Relaxed point defects in CdHgBe2Te4 (I-4)

Each is one defect in a periodic cell, named by the atoms that it adds and removes. Nearby atoms may have rearranged, and its site needn't be the most stable one. Unless it was free, the lattice is the bulk crystal's, which may come from another functional.

One interstitial H atom (Be12Cd6HHg6Te24, charge +1), loosely relaxed in r2SCAN+rVV10:
49
Lattice="3.0678 -9.2033 -5.8906 3.0678 9.2033 -5.8906 9.2033 -3.0678 5.8906" pbc="T T T"
Hg 6.142 -3.071 -8.861
Be 9.262 -0.074 -8.831
Hg 5.66 3.416 -8.436
Te 4.601 -4.932 -7.397
Te 7.678 -1.228 -7.39
Te 4.54 1.162 -7.356
Be 6.213 -6.113 -6.012
Cd 3.099 -3.063 -5.941
Cd 9.201 -3.079 -5.916
Be 6.159 -0.007 -5.923
Be 12.238 -0.021 -5.926
Cd 9.215 3.035 -5.903
Te 5.069 -7.844 -4.618
Te 7.35 -4.619 -4.46
Te 4.914 -1.534 -4.472
Te 11.03 -1.535 -4.456
Te 7.358 1.535 -4.463
Te 4.908 4.601 -4.473
Te 13.466 -4.627 -4.439
H 4.175 -6.76 -3.678
Hg 9.222 -6.138 -2.986
Be 6.132 -3.067 -3.031
Be 12.225 -3.083 -3.013
Hg 3.07 0.01 -2.989
Hg 9.195 0.007 -2.956
Be 6.15 3.08 -3.017
Hg 9.213 6.13 -2.919
Te 10.741 -10.403 -1.485
Te 7.672 -7.982 -1.51
Te 4.639 -4.27 -1.478
Te 10.739 -4.298 -1.5
Te 7.653 -1.866 -1.521
Te 1.527 -1.842 -1.518
Te 4.653 1.835 -1.538
Te 10.743 1.853 -1.504
Te 7.655 4.286 -1.5
Be 9.187 -3.078 -0.054
Cd 12.169 6.063 -0.086
Be 3.056 -3.055 -0.031
Cd 6.156 -0.019 -0.033
Cd 12.218 -0.001 0.015
Be 9.189 3.051 -0.046
Te 10.352 -7.589 1.372
Te 7.946 -4.578 1.424
Te 4.309 -1.551 1.435
Te 10.392 -1.55 1.443
Te 7.982 1.519 1.427
Be 9.153 -6.094 2.891
Be 9.198 -0.005 2.901

One interstitial H atom (Be12Cd6HHg6Te24, charge -1), relaxed in r2SCAN+rVV10:
49
Lattice="3.0678 -9.2033 -5.8906 3.0678 9.2033 -5.8906 9.2033 -3.0678 5.8906" pbc="T T T"
Cd 6.16 0.005 -11.665
Hg 6.05 -3.012 -8.887
Hg 6.208 2.931 -8.879
Be 9.088 -0.028 -8.822
Te 4.543 -4.877 -7.358
Te 4.545 1.188 -7.366
Te 7.612 -1.244 -7.324
H 7.594 -4.447 -7.196
Be 6.794 -5.322 -6.496
Cd 9.01 -3.273 -5.94
Be 12.228 -0.068 -5.856
Be 6.077 -0.029 -5.895
Cd 3.068 3.032 -5.866
Be 6.087 6.088 -5.873
Cd 3.036 -3.105 -5.801
Te 4.982 -7.696 -4.462
Te 13.402 -4.583 -4.474
Te 10.948 -1.637 -4.475
Te 7.362 1.5 -4.468
Te 4.884 -1.546 -4.372
Te 4.886 4.568 -4.402
Te 7.312 -4.661 -4.19
Be 12.197 -3.085 -2.959
Hg 9.189 -0.065 -2.968
Be 6.159 2.991 -2.987
Be 6.094 -3.054 -2.865
Hg 3.025 -0.007 -2.86
Be 12.246 3.022 -2.933
Hg 9.187 6.134 -2.888
Hg 9.227 -6.201 -2.802
Te 4.662 1.816 -1.482
Te 10.725 1.781 -1.459
Te 7.682 4.217 -1.491
Te 10.745 -10.452 -1.426
Te 7.631 -8.059 -1.438
Te 4.551 -4.318 -1.439
Te 10.733 -4.297 -1.4
Te 1.477 -1.875 -1.429
Te 7.629 -1.833 -1.394
Cd 6.136 -6.153 -0.018
Be 9.17 -3.083 0.039
Be 9.183 3.014 -0.022
Cd 6.074 -0.021 0.1
Te 10.392 -7.743 1.52
Te 7.957 -4.634 1.491
Te 4.224 -1.576 1.519
Te 10.401 -1.542 1.506
Te 7.961 1.516 1.495
Be 9.179 -0.012 2.969

One interstitial H atom (Be24Cd12HHg12Te48, atomic moments summing to 0.6 μB), relaxed in r2SCAN+rVV10:
97
Lattice="-9.2033 -9.2033 -5.8906 9.2033 -9.2033 -5.8906 6.1356 -6.1356 11.7813" pbc="T T T"
H 1.011 -16.016 -9.641
Hg -0.271 -15.132 -8.687
Te 1.544 -19.614 -7.368
Te -4.611 -13.484 -7.362
Te 1.566 -13.417 -7.303
Cd 3.045 -15.337 -5.898
Be 6.127 -12.27 -5.889
Be 0.002 -12.227 -5.873
Cd 3.056 -9.203 -5.891
Te -7.081 -7.946 -4.694
Te 4.91 -19.941 -4.42
Te 1.209 -16.871 -4.423
Te -1.188 -13.823 -4.438
Te 4.909 -13.816 -4.431
Te -4.847 -10.787 -4.422
Te 1.199 -10.695 -4.403
Te 7.33 -10.734 -4.401
Te -1.225 -7.665 -4.424
Te 4.902 -7.672 -4.428
Hg 3.05 -12.275 -2.969
Hg 3.057 -6.124 -2.959
Hg 3.059 -18.404 -2.947
Be 0.001 -15.344 -2.945
Be 6.126 -15.337 -2.947
Hg -3.014 -12.328 -2.933
Hg 9.208 -12.269 -2.943
Be -6.05 -9.277 -2.933
Be -0.011 -9.178 -2.926
Be 6.099 -9.199 -2.936
Hg -3.066 -6.13 -2.948
Te 4.605 -16.558 -1.467
Te -1.538 -16.545 -1.47
Te 1.518 -14.117 -1.474
Te 7.663 -14.124 -1.476
Te -1.53 -10.416 -1.457
Te 4.579 -10.423 -1.473
Te -4.606 -7.975 -1.465
Te 1.516 -7.959 -1.462
Te -1.53 -4.283 -1.465
Te 4.6 -22.668 -1.445
Te 7.592 -8.023 -1.416
Cd -0.008 -18.396 -0.013
Cd 6.133 -18.405 0.011
Be 3.065 -15.325 -0.011
Be 9.202 -15.336 -0.001
Cd 0 -12.268 -0.002
Cd 6.142 -12.256 -0.035
Cd 12.265 -12.263 -0.005
Be -3.072 -9.201 0.006
Be 3.052 -9.188 -0.003
Be 9.197 -9.2 0
Cd -0.015 -6.128 0.012
Cd 6.11 -6.116 0.019
Be 3.064 -3.071 0.002
Te 4.148 -19.821 1.411
Te 4.305 -13.788 1.437
Te 7.985 -16.874 1.466
Te 1.805 -16.828 1.459
Te -1.882 -13.771 1.461
Te 10.419 -13.795 1.465
Te 1.845 -10.733 1.459
Te 7.979 -10.748 1.456
Te -1.857 -7.666 1.475
Te 4.268 -7.657 1.474
Te 1.846 -4.606 1.468
Be 2.998 -18.338 2.944
Hg -0.042 -15.298 2.932
Hg 6.124 -15.337 2.935
Hg 12.277 -15.327 2.948
Be 9.183 -12.276 2.935
Be 3.109 -12.249 2.902
Hg -0.005 -9.204 2.949
Hg 6.139 -9.193 2.926
Be 9.201 -18.386 2.952
Be -3.079 -12.255 2.955
Be 3.057 -6.134 2.955
Te 4.582 -17.177 4.414
Te 10.732 -17.173 4.426
Te 1.603 -13.48 4.359
Te 7.666 -13.494 4.418
Te -1.539 -11.061 4.44
Te 4.601 -11.038 4.414
Te 10.695 -11.048 4.405
Te 1.539 -7.358 4.433
Te 4.585 -4.922 4.432
Be 0.091 -12.263 5.817
Cd 3.073 -15.329 5.88
Be 6.13 -12.268 5.881
Be 12.222 -12.252 5.886
Cd 3.06 -9.215 5.899
Be 6.12 -6.136 5.896
Te 7.345 -10.728 7.343
Te 1.204 -10.74 7.371
Te 4.911 -7.681 7.361
Be 6.134 -9.213 8.828
Te 7.664 -7.999 10.294
Cd 6.067 -6.188 11.728
